Relaxed structures: amorphous Si40Hf35Zr25 oxynitride with 47% N

A learned potential made each cell by melting and quenching, and DFT then relaxed it at 0 K.

A cell of the glass, with its volume free (Hf13N28O32Si15Zr9), relaxed in r2SCAN+rVV10:
97
Lattice="10.5684 0 0 0 10.5684 0 0 0 10.5684" pbc="T T T"
Si 4.49 2.068 0.112
N 4.809 6.78 0.178
N 5.201 0.575 0.46
Hf 1.606 2.451 0.738
O 9.472 8.83 0.684
Si 6.834 0.494 0.97
N 10.275 1.51 1.028
O 9.524 4.348 1.008
O 6.814 9.386 1.009
O 6.989 3.828 1.147
N 7.502 6.655 1.178
N 3.887 2.74 1.586
Si 1.313 5.446 1.588
Hf 0.399 10.232 1.568
Si 4.249 6.892 1.798
N 2.134 0.7 1.95
Zr 8.981 2.755 2.1
N 2.89 5.965 2.098
N 4.174 8.541 2.062
Hf 8.056 8.404 2.19
N 1.406 3.84 2.3
N 7.44 1.244 2.398
O 0.403 6.504 2.459
Si 3.499 1.393 2.667
Hf 7.149 5.273 2.697
O 5.222 6.005 2.828
Hf 3.833 4.339 3.121
O 9.578 9.445 3.075
O 4.798 0.494 3.2
O 8.515 4.14 3.595
O 10.255 1.86 3.727
O 7.793 7.063 3.932
Zr 4.602 9.082 3.881
O 5.751 3.895 3.952
O 1.283 8.746 3.966
N 6.705 9.317 4.005
N 3.071 2.3 4.143
Zr 1.405 6.608 4.243
Zr 6.937 0.821 4.294
Hf 1.213 3.375 4.294
O 0.113 4.998 4.635
N 2.735 4.963 4.814
Zr 9.824 8.903 5.023
O 3.286 10.386 5.016
O 3.122 7.99 5.233
Si 7.05 8.04 5.16
Si 10.197 1.217 5.261
Si 3.69 1.398 5.447
Si 2.003 9.355 5.363
O 0.687 10.506 5.428
N 8.773 0.355 5.505
Si 5.98 3.329 5.501
N 5.348 1.709 5.621
O 7.561 2.894 5.636
Hf 9.113 4.275 5.702
N 0.208 7.274 5.914
N 0.088 2.638 6.036
N 5.618 7.639 5.957
O 7.883 5.656 6.292
N 8.16 8.55 6.331
N 5.312 4.355 6.655
Hf 3.322 5.014 6.788
O 3.288 1.334 7.023
O 2.117 9.275 7.032
Si 8.228 10.144 6.982
Hf 4.012 8.288 7.201
O 6.882 0.371 7.36
Zr 6.283 6.061 7.376
Si 0.209 6.371 7.406
O 2.278 3.585 7.542
N 10.347 4.636 7.528
Si 0.731 3.055 7.663
O 1.864 6.374 7.741
Zr 5.253 1.271 7.915
O 0.724 1.34 8.004
N 4.292 6.476 8.058
N 9.226 10.092 8.327
N 4.504 9.986 8.399
Zr 2.217 0.007 8.655
N 9.882 6.866 8.789
O 6.837 7.736 9.248
O 8.39 3.226 9.398
Hf 8.842 8.436 9.403
Hf 9.688 1.247 9.545
O 0.422 3.052 9.466
O 6.782 5.235 9.471
N 5.542 2.8 9.551
Hf 2.84 6.627 9.632
Hf 9.988 4.908 9.727
N 2.817 8.606 9.73
O 3.058 1.711 9.855
Si 6.934 3.628 10.046
O 0.741 10.414 10.1
O 7.861 0.868 10.352
Si 6.477 6.596 10.414
N 1.325 5.402 10.472
Zr 4.713 9.173 10.456

A cell of the glass, with its volume free (Hf14N30O33Si15Zr10), relaxed in r2SCAN+rVV10:
102
Lattice="10.8611 0 0 0 10.8611 0 0 0 10.8611" pbc="T T T"
N 3.559 0.282 0.108
Hf 4.945 3.756 0.179
Hf 9.162 7.799 0.173
O 9.421 0.429 0.409
Zr 8.815 4.664 0.427
Si 2.45 5.94 0.69
Hf 7.865 1.753 0.94
O 4.069 5.541 0.874
N 4.93 8.672 0.907
N 6.61 0.047 0.952
N 1.238 1.777 1.019
N 1.201 4.842 1.147
Hf 3.012 9.288 1.074
N 6.81 3.901 1.168
Si 2.878 1.258 1.318
Hf 0.156 10.741 1.318
O 10.51 8.588 1.448
N 9.525 3.112 1.643
O 9.447 6.255 1.623
N 2.434 7.314 1.775
N 4.056 2.391 1.893
Zr 4.912 6.998 2.158
Hf 0.385 6.82 2.353
Hf 5.401 0.421 2.529
O 6.871 7.384 2.51
N 2.881 10.77 2.527
Zr 0.46 3.449 2.609
O 6.833 1.787 2.789
O 8.666 9.252 3.225
Zr 6.629 3.775 3.288
O 0.16 10.508 3.325
Si 3.728 2.889 3.572
Si 7.232 8.58 3.557
O 0.244 5.254 3.681
N 4.669 4.327 3.826
N 5.942 9.685 3.76
N 2.039 2.636 3.93
O 10.809 7.92 4.078
Si 10.066 9.4 4.079
O 4.623 7.128 4.186
O 7.879 4.867 4.518
Zr 2.55 0.434 4.58
N 4.441 1.554 4.59
O 10.225 2.035 4.69
O 6.931 2.583 5.095
O 7.3 7.905 5.092
O 2.223 6.579 5.179
Hf 5.047 8.767 5.315
O 3.396 9.742 5.442
Zr 3.81 5.532 5.521
Zr 0.303 6.254 5.518
N 9.717 10.009 5.62
Hf 8.792 3.197 5.841
Si 10.268 0.754 5.877
Si 5.569 2.023 5.851
Hf 1.037 3.037 6.035
Hf 7.483 6.009 6.138
N 1.143 0.841 6.201
O 2.74 3.958 6.221
N 10.453 4.444 6.249
O 9.378 6.924 6.273
O 5.081 3.361 6.723
O 5.527 6.27 6.668
Zr 8.383 8.822 6.936
O 6.24 9.32 6.873
N 9.437 1.663 7.057
N 6.18 1.187 7.187
N 7.964 4.376 7.366
N 3.301 6.136 7.736
O 0.648 6.367 7.735
Si 1.601 1.045 7.92
Si 6.426 10.583 7.947
N 7.905 7.076 8.13
N 3.269 1.019 8.159
N 1.332 2.757 8.186
Zr 3.49 3.253 8.229
Hf 9.657 5.495 8.183
Si 4.872 6.058 8.272
N 8.073 10.28 8.291
Hf 6.599 3.004 8.406
Si 2.007 6.879 8.491
O 1.819 8.53 8.511
N 0.484 0.159 8.811
Zr 9.263 0.879 8.976
N 5.344 4.651 9.064
O 5.36 7.347 9.15
Si 0.73 9.445 9.319
N 5.449 10.305 9.318
Si 4.281 0.703 9.496
Si 6.932 7.223 9.5
O 10.128 8.787 9.526
N 5.009 2.247 9.636
O 10.091 3.953 9.606
N 7.95 2.283 9.809
O 9.865 6.269 10.043
O 2.083 6.51 10.074
O 2.886 3.791 10.158
Hf 0.989 3.275 10.332
O 7.286 8.644 10.388
O 7.417 6.247 10.691
Si 6.016 9.683 10.835
O 1.323 9.646 10.859

A cell of the glass, with its volume free (Hf13N28O32Si15Zr9), relaxed in r2SCAN+rVV10:
97
Lattice="10.5556 0 0 0 10.5556 0 0 0 10.5556" pbc="T T T"
N 0.117 5.619 0.059
Zr 2.351 10.032 0.263
O 6.014 7.875 0.431
O 3.632 6.499 0.573
Si 8.749 2.377 0.742
Si 5.156 9.233 0.655
N 9.625 0.97 0.823
Si 5.748 1.458 0.783
N 7.611 5.736 0.76
N 8.938 8.854 0.9
O 6.211 10.413 1.029
O 5.357 4.316 1.237
N 7.155 2.15 1.511
N 4.25 1.432 1.631
O 2.004 4.706 1.56
Hf 3.459 3.348 1.732
Hf 7.653 7.613 1.696
N 3.912 9.011 1.796
N 9.359 3.504 1.89
Zr 0.16 5.14 2.041
Si 3.36 7.31 2.011
Hf 7.264 4.199 2.173
N 1.417 10.356 2.157
Zr 0.126 8.719 2.328
N 1.755 7.203 2.562
Hf 0.018 1.379 2.722
O 9.384 6.849 2.779
N 1.962 2.35 3.118
O 6.799 8.908 3.109
Zr 3.148 0.586 3.179
N 4.489 6.777 3.174
N 9.352 10.126 3.323
Hf 7.426 0.325 3.354
O 7.113 6.077 3.418
O 4.051 4.057 3.562
O 6.765 3.676 4.134
Hf 5.037 8.503 4.079
O 5.483 0.296 4.161
O 1.324 5.168 4.207
Si 8.562 6.415 4.198
Si 1.536 6.8 4.244
N 9.561 2.104 4.428
Zr 5.279 5.306 4.523
N 0.442 8.123 4.526
O 9.208 5 4.57
Hf 2.505 3.484 4.906
N 3.492 9.719 4.909
O 3.712 1.761 5.199
N 8.295 7.606 5.296
Hf 9.409 9.398 5.255
O 7.714 0.302 5.361
Zr 8.381 3.373 5.396
O 2.581 7.078 5.489
Si 4.528 0.394 5.574
N 0.551 0.094 5.664
O 5.342 7.279 5.663
Si 10.489 1.618 5.861
Hf 1.764 9.06 5.937
O 1 2.831 6.004
O 3.897 4.801 6.027
O 6.787 5.414 6.529
Hf 7.212 7.41 6.985
N 5.267 10.514 7.086
N 9.316 1.776 7.159
N 6.611 2.775 7.211
Hf 3.815 6.523 7.21
O 8.387 9.358 7.221
Hf 7.378 0.761 7.482
N 0.418 8.321 7.46
Si 7.258 4.273 7.645
N 8.965 4.387 7.633
O 3.081 2.383 7.746
N 3.056 8.668 7.702
O 5.489 7.918 8.13
Si 4.567 9.313 8.118
Si 9.523 8.599 8.244
Si 9.67 2.987 8.304
O 2.013 6.399 8.287
Zr 4.696 3.23 8.49
N 8.542 7.242 8.602
Si 1.66 8.024 8.574
O 0.674 3.153 8.75
N 4.325 5.281 8.806
Si 2.084 2.362 9.053
O 6.804 4.782 9.109
O 9.967 9.766 9.27
O 7.737 0.276 9.436
O 1.832 0.849 9.498
Hf 8.889 5.545 9.657
O 5.52 1.97 9.826
O 8.835 3.038 9.776
O 4.442 9.707 9.776
N 2.951 3.343 10.143
Zr 2.18 5.322 10.087
N 1.627 8.345 10.226
Zr 5.551 5.844 10.435
Si 8.961 10.242 10.442

A cell of the glass, with its volume free (Hf13N30O33Si16Zr10), relaxed in r2SCAN+rVV10:
102
Lattice="11.096 0 0 0 11.096 0 0 0 11.096" pbc="T T T"
N 10.9 6.057 0.15
Hf 3.414 8.394 0.304
Hf 1.733 5.693 0.415
O 0.582 0.838 0.583
O 5.594 7.734 0.748
O 6.513 3.154 1.018
O 10.7 9.632 1.016
Hf 10.004 7.542 1.137
N 1.365 3.83 1.403
Zr 10.287 4.074 1.529
N 1.953 7.324 1.667
O 9.045 5.719 2.02
N 4.072 9.315 2.028
O 9.971 2.272 2.119
Si 5.343 8.233 2.296
Hf 10.363 0.414 2.447
Si 6.052 3.504 2.545
O 4.478 3.916 2.463
O 8.447 11.071 2.658
O 4.816 6.818 2.931
Zr 2.656 4.127 3.197
Si 1.319 7.246 3.243
O 10.737 7.702 3.169
O 6.51 8.992 3.158
O 1.309 0.124 3.303
O 6.232 2.108 3.376
N 6.727 4.912 3.404
Hf 6.617 0.165 3.517
Si 8.326 5.564 3.505
Hf 2.988 10.015 3.548
N 1.152 5.603 3.77
O 8.384 7.15 4.045
Si 5.385 5.818 4.104
N 9.46 4.607 4.343
N 2.5 2.575 4.429
N 1.96 8.373 4.355
O 10.338 1.137 4.475
Si 9.784 7.879 4.566
N 4.71 10.464 4.587
O 9.822 9.455 4.826
N 4.109 4.942 4.89
Si 10.973 5.291 4.855
Zr 1.138 1.13 5.106
N 5.713 6.922 5.35
Zr 6.349 8.828 5.319
N 7.221 11.026 5.378
N 10.572 6.797 5.661
O 2.359 10.46 5.734
Zr 9.134 0.106 5.82
Hf 3.657 3.28 5.987
O 0.257 4.126 5.952
Si 1.892 8.831 6.01
O 4.971 1.844 6.355
Hf 9.034 3.765 6.366
O 7.918 8.372 6.41
Hf 4.202 6.426 6.597
Hf 4.31 11.03 6.556
O 3.024 7.971 6.764
O 1.994 2.321 6.921
N 7.155 4.149 6.933
N 8.744 1.872 7.019
N 0.26 0.425 7.054
N 0.592 8.785 7.149
O 5.272 9.312 7.105
Si 10.919 7.232 7.301
O 3.019 4.698 7.381
Hf 6.736 2.068 7.619
O 9.303 10.041 7.674
Hf 0.921 4.092 7.919
Si 8.431 8.598 7.918
Si 10.955 10.114 7.918
Si 1.484 1.161 8.028
O 0.738 6.104 8.003
N 9.918 4.113 8.217
N 2.84 0.182 8.284
O 5.775 0.279 8.26
Si 6.459 4.853 8.319
N 5.278 6.136 8.32
N 9.566 7.417 8.297
Si 5.757 9.758 8.681
N 5.442 3.463 8.804
N 7.16 8.9 8.977
N 0.753 2.16 9.192
Zr 9.565 2.366 9.223
Zr 3.837 4.865 9.362
O 7.567 1.956 9.497
O 10.955 10.38 9.532
N 7.457 5.381 9.582
Zr 9.441 5.766 9.687
O 1.762 4.41 9.79
N 4.557 9.565 9.848
Si 3.305 10.735 9.835
Zr 6.724 7.24 10.224
O 3.285 6.566 10.449
Zr 5.403 2.416 10.601
O 3.64 1.045 10.712
O 9.658 3.642 10.804
N 2.129 9.86 10.76
Hf 1.995 2.545 10.93
N 3.824 3.592 10.964
N 8.549 7.414 10.952
Si 0.573 10.417 11.026

A cell of the glass, with its volume free (Hf13N28O32Si15Zr9), relaxed in r2SCAN+rVV10:
97
Lattice="10.6755 0 0 0 10.6755 0 0 0 10.6755" pbc="T T T"
O 4.347 10.257 0.094
Si 7.544 1.681 0.274
N 1.982 1.84 0.544
O 8.978 2.519 0.464
Zr 3.735 6.178 0.477
O 0.332 10.435 0.576
O 4.443 2.603 0.791
Hf 6.147 9.224 0.791
Hf 6.871 6.116 0.966
N 7.862 8.073 1.007
O 5.243 7.551 1.155
Hf 9.822 4.726 1.522
Hf 3.793 0.724 1.67
N 5.038 5.196 1.748
O 6.825 1.79 1.766
N 0.491 7.831 1.761
Hf 0.719 1.082 2.156
N 1.112 4.981 2.343
O 9.271 0.56 2.436
Hf 5.506 3.406 2.445
N 7.583 4.322 2.417
N 2.975 6.984 2.382
O 5.464 10.204 2.426
Hf 9.246 8.033 2.49
N 2.278 10.469 2.586
Si 1.309 6.612 2.683
N 10.286 3.056 2.868
N 9.189 6.113 2.945
Hf 8.4 2.453 3.004
N 4.478 1.714 3.386
Hf 4.553 6.273 3.541
Si 0.963 3.814 3.586
Zr 2.491 8.768 3.643
O 6.581 6.427 3.697
N 1.906 2.404 3.814
Si 7.872 5.421 3.816
Hf 6.168 0.66 3.912
Si 9.256 0.044 4.038
O 4.17 4.159 4.013
O 8.713 9.219 4.033
O 0.194 0.155 4.246
O 6.562 2.795 4.218
O 4.414 8.302 4.194
N 1.117 7.2 4.336
Si 3.505 2.667 4.422
N 8.238 1.194 4.732
O 1.022 4.591 5.062
O 3.376 6.208 5.342
N 8.08 4.768 5.431
Zr 1.662 0.775 5.539
Si 1.604 6.069 5.493
O 2.652 9.717 5.509
O 5.473 0.258 5.6
O 6.619 8.529 5.683
O 9.063 7.157 5.942
N 3.273 2.057 6.016
Zr 4.774 9.137 6.002
Hf 7.336 2.873 6.102
Si 7.989 8.281 6.49
Si 8.478 5.819 6.839
O 0.322 0.744 7.034
Si 3.617 6.198 7.015
O 5.681 2.356 7.219
N 1.895 6.048 7.22
N 8.575 9.726 7.176
O 8.717 2.024 7.323
O 4.498 4.894 7.323
Si 4.2 1.621 7.403
Si 9.404 0.499 7.499
N 4.474 7.575 7.62
O 4.137 10.635 7.65
N 7.454 7.049 7.713
O 7.296 4.215 7.811
N 9.679 5.309 8.047
Si 5.978 7.201 8.617
Hf 5.401 3.931 8.785
Zr 1.307 4.731 8.774
N 3.719 2.369 8.856
O 0.254 2.999 8.98
Zr 8.82 3.492 9.065
Zr 3.839 9.245 9.147
N 9.523 0.39 9.183
O 1.861 9.97 9.157
N 6.094 8.766 9.339
Zr 8.334 9.299 9.317
Si 9.611 6.25 9.524
N 9.893 7.923 9.535
Zr 0.774 0.955 9.551
N 5.668 5.892 9.74
O 6.872 2.677 9.838
N 2.928 4.512 10.099
O 2.723 7.745 10.142
O 0.344 5.655 10.308
Si 3.157 2.835 10.41
N 8.533 5.307 10.501
Hf 0.87 8.597 10.54
O 7.4 0.105 10.662

A cell of the glass, with its volume free (Hf13N28O32Si15Zr9), relaxed in r2SCAN+rVV10:
97
Lattice="10.6922 0 0 0 10.6922 0 0 0 10.6922" pbc="T T T"
Zr 1.877 4.173 0.127
O 10.279 3.639 0.285
O 9.15 9.776 0.32
Zr 2.152 9.951 0.271
Si 0.13 7.268 0.42
O 8.385 1.861 0.503
N 6.258 10.572 0.724
Si 6.806 1.622 0.779
N 3.845 4.179 0.83
N 3.797 0.821 0.854
Hf 8.736 5.078 0.87
Hf 7.549 8.791 0.959
O 3.73 9.054 1.137
O 6.847 5.005 1.337
Hf 5.072 5.831 1.305
N 9.4 6.968 1.344
O 0.938 8.371 1.308
O 0.779 0.433 1.453
Si 4.753 10.261 1.593
Hf 9.99 2.169 1.749
O 1.636 2.976 1.83
Hf 3.69 2.582 2.041
O 6.152 7.723 2.012
O 6.017 2.317 2.097
O 8.983 3.782 2.525
O 8.253 1.275 2.921
O 8.323 9.102 2.917
Si 0.987 0.379 3.124
O 4.321 5.893 3.145
Hf 10.081 7.888 3.116
O 5.11 10.064 3.174
N 2.57 0.866 3.55
Zr 7.44 3.023 3.645
N 10.659 1.624 3.758
N 0.188 9.697 3.754
O 3.465 3.52 3.933
Zr 6.181 8.29 4.009
Si 4.464 4.805 4.323
Hf 8.926 10.627 4.253
O 5.844 3.951 4.408
O 0.829 4.516 4.406
O 0.874 7.263 4.417
Zr 1.578 2.775 4.53
O 6.419 6.41 4.683
N 8.98 6.988 4.719
Zr 3.745 10.422 4.807
N 8.602 4.371 5.288
N 4.402 8.434 5.261
O 7.398 9.36 5.271
Si 7.791 5.896 5.376
O 5.118 0.782 5.64
N 7.676 1.812 5.634
Zr 10.6 5.816 5.563
O 3.973 5.557 5.701
Hf 0.822 8.937 5.717
N 9.776 10.095 6.111
Si 4.027 7.102 6.233
Si 8.592 3.088 6.419
N 2.244 10.337 6.423
Si 6.264 1.377 6.566
O 2.157 2.856 6.582
Zr 8.602 8.236 6.697
O 2.463 7.524 6.791
N 7.722 6.347 7.041
N 10.565 7.593 6.989
N 9.978 2.346 7.164
Hf 8.975 0.535 7.535
O 5.379 2.446 7.497
N 0.491 4.961 7.495
O 6.902 0.48 7.759
Si 1.913 3.999 7.788
N 4.808 7.215 7.793
Hf 1.41 1.165 7.932
N 7.824 3.561 7.923
Hf 3.311 9.23 7.894
Si 7.516 5.304 8.344
O 8.581 9.33 8.443
N 2.913 5.154 8.512
Hf 1.173 6.789 8.469
Si 6.248 3.216 8.676
N 5.866 4.867 8.753
N 10.627 0.139 8.934
Zr 9.973 3.771 8.875
Si 4.422 5.79 8.852
N 2.928 0.312 9.033
O 5.082 9.454 8.997
N 1.417 2.963 9.087
Si 5.492 7.885 9.306
O 2.216 8.472 9.319
N 8.701 5.347 9.542
Si 9.765 9.529 9.562
Hf 4.865 0.677 9.691
O 10.443 8.029 9.665
O 6.977 7.919 9.926
N 6.079 2.28 10.047
N 4.57 6.804 10.235
N 0.978 5.979 10.468
